Relaxed structures from a DFT study of the aqueous cleavage of the Si-C bond of Si(OH)2F-CH3 (a cluster model of a low-k organosilicate) by acid hydrolysis with H3O⁺; 3 further explicit waters

They can include metastable forms and fragments. Learned potentials proposed many of the starting structures.

The reactants' complex (1 C, 1 F, 14 H, 6 O and 1 Si atoms, charge +1, singlet), relaxed in B3LYP-D4 in a continuum of water:
23
pbc="F F F"
O 0.796 0.447 -1.729
Si 0.511 -1.141 -1.39
O 0.166 -1.249 0.197
F 1.913 -1.91 -1.671
C -0.807 -1.916 -2.397
O -0.481 1.664 1.944
O -0.046 2.676 -0.339
O 1.576 0.016 2.152
O -2.151 -0.162 1.288
H 1.091 0.699 -2.619
H 0.753 -0.842 0.883
H -0.573 -1.83 -3.47
H -0.908 -2.984 -2.147
H -1.772 -1.42 -2.211
H -0.298 2.133 1.033
H -1.222 0.973 1.755
H 0.34 1.114 2.13
H 0.671 3.33 -0.341
H 0.288 1.913 -0.87
H 2.449 0.378 1.925
H 1.702 -0.468 2.985
H -2.531 -0.68 2.016
H -1.47 -0.74 0.876

The products' complex (1 C, 1 F, 14 H, 6 O and 1 Si atoms, charge +1, singlet), relaxed in B3LYP-D4 in a continuum of water:
23
pbc="F F F"
O -2.532 0.757 1.268
Si -1.543 -0.445 1.728
O -0.089 -0.019 2.269
F -2.218 -1.229 2.959
C -0.781 0.801 -2.057
O 1 -2.21 -0.63
O -1.385 -1.471 0.469
O 1.568 1.559 0.813
O 2.428 -0.217 -0.871
H -2.809 1.434 1.905
H 0.502 0.575 1.742
H -0.505 1.516 -2.846
H -0.412 -0.199 -2.321
H -1.875 0.772 -1.951
H 1.793 -1.09 -0.756
H 2.105 0.513 -0.238
H 1.41 -2.857 -0.033
H -2.15 -1.712 -0.077
H 0.13 -1.974 -0.221
H 1.095 2.294 0.388
H 2.269 1.971 1.346
H 2.329 0.118 -1.78
H -0.331 1.113 -1.105

An intermediate (1 C, 1 F, 14 H, 6 O and 1 Si atoms, charge +1, singlet), relaxed in B3LYP-D4 in a continuum of water:
23
pbc="F F F"
O 0.708 1.479 -2.014
Si 1.269 0.043 -1.395
O 0.106 -1.094 -0.939
F 1.56 -0.683 -2.891
C 2.967 -0.112 -0.664
O -1.829 1.91 0.51
O -2.068 -0.696 0.353
O -1.9 -1.687 2.712
O 0.748 0.981 0.379
H 0.693 1.512 -2.982
H -0.015 -1.813 -1.58
H 2.927 -0.534 0.353
H 3.61 -0.754 -1.284
H 3.437 0.881 -0.59
H -2.111 2.372 1.317
H 0.821 0.434 1.178
H -2.172 2.436 -0.231
H -1.197 -0.887 -0.154
H -1.99 -1.103 1.294
H -2.329 -2.556 2.778
H -0.98 -1.84 2.984
H -0.146 1.405 0.418
H -2.11 0.306 0.448

An intermediate (1 C, 1 F, 14 H, 6 O and 1 Si atoms, charge +1, singlet), relaxed in B3LYP-D4 in a continuum of water:
23
pbc="F F F"
O -1.194 0.103 -1.574
Si -1.734 -0.773 -0.372
O -1.562 -0.366 1.147
F -3.266 -1.102 -0.636
C -1.044 -2.706 -0.612
O 1.438 -1.112 -0.01
O 1.1 1.266 -1.531
O 0.62 0.614 2.089
O 1.087 2.904 0.666
H -0.298 0.589 -1.582
H -0.716 0.039 1.548
H -1.489 -2.691 -1.62
H -0.311 -3.535 -0.678
H -1.714 -3.02 0.203
H -0.167 -2.007 -0.374
H 1.383 -0.65 0.85
H 1.581 -0.386 -0.65
H 1.134 1.948 -0.815
H 1.395 1.7 -2.346
H 0.677 0.724 3.051
H 0.803 1.499 1.688
H 0.376 3.566 0.694
H 1.9 3.397 0.867
